Relaxed crystal structures

ZrTi2O6 (P1), relaxed in r2SCAN+rVV10:
{"group": "P1", "cell": {"a": 4.734, "b": 5.489, "c": 14.937, "alpha": 89.68, "beta": 88.5, "gamma": 90.08}, "sites": [["Zr", "1a", 0, 0, 0], ["Zr", "1a", 0.0115, 0.9753, 0.3303], ["Zr", "1a", 0.4934, 0.095, 0.5071], ["Zr", "1a", 0.9696, 0.5742, 0.8381], ["Ti", "1a", 0.4644, 0.4826, 0.6655], ["Ti", "1a", 0.4999, 0.4691, 0.3348], ["Ti", "1a", 0.4961, 0.4659, 1.0052], ["Ti", "1a", 0.4726, 0.111, 0.8319], ["Ti", "1a", 0.5156, 0.1029, 0.1696], ["Ti", "1a", 0.9829, 0.6091, 0.5025], ["Ti", "1a", 1.008, 0.5948, 0.1668], ["Ti", "1a", 0.9704, 0.9737, 0.6735], ["O", "1a", 0.1771, 0.9017, 0.5652], ["O", "1a", 0.1882, 0.6785, 0.721], ["O", "1a", 0.2297, 0.6691, 0.0585], ["O", "1a", 0.2217, 0.8866, 0.8869], ["O", "1a", 0.2517, 0.886, 0.2188], ["O", "1a", 0.2451, 0.6743, 0.397], ["O", "1a", 0.2121, 0.1849, 0.7327], ["O", "1a", 0.2682, 0.3996, 0.228], ["O", "1a", 0.247, 0.4083, 0.5607], ["O", "1a", 0.2483, 0.3711, 0.9084], ["O", "1a", 0.2888, 0.1891, 0.3922], ["O", "1a", 0.3101, 0.1746, 0.0656], ["O", "1a", 0.6516, 0.4094, 0.7739], ["O", "1a", 0.713, 0.1837, 0.2747], ["O", "1a", 0.72, 0.2025, 0.9296], ["O", "1a", 0.7047, 0.1848, 0.6207], ["O", "1a", 0.7384, 0.4027, 0.4431], ["O", "1a", 0.7569, 0.3907, 0.105], ["O", "1a", 0.7255, 0.6833, 0.6077], ["O", "1a", 0.7473, 0.6896, 0.9512], ["O", "1a", 0.7356, 0.9026, 0.7789], ["O", "1a", 0.7831, 0.8965, 0.1182], ["O", "1a", 0.78, 0.6614, 0.2756], ["O", "1a", 0.7821, 0.8859, 0.4435]]}

HfTiO4 (P21212), relaxed in r2SCAN+rVV10:
{"group": "P2_12_12", "cell": {"a": 5.072, "b": 4.697, "c": 5.619}, "sites": [["Ti", "2a", 0, 0, 0.9279], ["Hf", "2b", 0, 0.5, 0.4198], ["O", "4c", 0.1759, 0.2636, 0.1261], ["O", "4c", 0.1609, 0.2196, 0.6478]]}

TiO2 (P21/c), relaxed in r2SCAN+rVV10:
{"group": "P2_1/c", "cell": {"a": 4.785, "b": 4.861, "c": 5.016, "beta": 99.74}, "sites": [["Ti", "4e", 0.2778, 0.0534, 0.2136], ["O", "4e", 0.0653, 0.3258, 0.3485], ["O", "4e", 0.4442, 0.7582, 0.4674]]}

TiGeO4 (P21212), relaxed in r2SCAN+rVV10:
{"group": "P2_12_12", "cell": {"a": 4.808, "b": 4.432, "c": 5.414}, "sites": [["Ti", "2a", 0, 0, 0.9211], ["Ge", "2b", 0, 0.5, 0.42], ["O", "4c", 0.1664, 0.2776, 0.1443], ["O", "4c", 0.1751, 0.2375, 0.6341]]}
